Tetragonal ZnLa2N2 from first principles

This crystal was derived from MgLa2N2 (I4/mmm; itself a constructed crystal) by replacing Mg by Zn.

How was it computed?
We optimised the atoms and lattice with plane-wave r2SCAN in our DFT code, keeping the symmetry. For comparison we relaxed it with PBEsol (our DFT code).

Computing times, on virtual CPUs of a shared AMD EPYC server
Method | k-points | One run
r2SCAN (our DFT code) | 10×10×10 | 47 s on 1 CPU
PBEsol (our DFT code) | 10×10×10 | 29 s on 1 CPU
r2SCAN+D3(BJ) (VASP) | 10×10×10 | not given
HSE06 (our DFT code) | 8×8×8 | 33 s on 4 CPUs
One run is the wall time to compute the 5-atom cell from scratch, at fixed geometry with those k-points, plus any analysis of its bands, orbitals and charges, which differs between methods.

The plasma energy is the unscreened one, from the bands' slopes on the Fermi surface, which was sampled on a fine grid of its own, and not on the k-mesh. It is not the plasmon's energy, which is shifted by transitions between bands. Among metals that have been measured, Drude fits to optical data mostly come within 10% of such values for simple and noble metals. They are up to about 40% lower for transition metals and their compounds, and lower still for strongly correlated ones. The mean over directions is a root mean square, and can be far from the value in any one direction: here the values in the basal plane and along c differ by a factor of up to 1.5. The resistivity is only the part that phonons cause in a perfect, ordered crystal, by the Boltzmann equation with harmonic phonons and no thermal expansion. In tests, half of 74 compounds measured 1.1 to 2 times r2SCAN's value, or 1.2 to 2.1 times PBEsol's, in part from their defects. A quarter measured more, carbides often several times as much, and a few about a third less than was computed. The mean over directions is the inverse of the mean conductivity, and is near a polycrystal's value.

Where are the atoms?
data_ZnLa2N2
_symmetry_space_group_name_H-M 'I4/mmm'
_symmetry_Int_Tables_number 139
_cell_length_a 3.774
_cell_length_b 3.774
_cell_length_c 12.682
_cell_angle_alpha 90
_cell_angle_beta 90
_cell_angle_gamma 90
loop_
_atom_site_label
_atom_site_fract_x
_atom_site_fract_y
_atom_site_fract_z
N1 0 0 0.1573
Zn1 0 0 0
La1 0 0 0.3488

What does the calculation predict?
Property | r2SCAN | PBEsol
Formation energy (eV/atom) | −1.117 | −1.042
Volume per atom (Å³) | 18.06 | 17.50
Resistivity from phonons at 300 K (mean over directions), in μΩ cm | n/a | 33.8
Drude plasma energy (mean over directions), in eV | 4.25 | 4.56

It has no band gap in r2SCAN. It has none in HSE06 either.

What is known of its stability?
At 0 K, r2SCAN finds an imaginary vibration in a supercell of 320 atoms, which may only come from too few k-points, though PBEsol finds no imaginary vibration in a supercell of 320 atoms.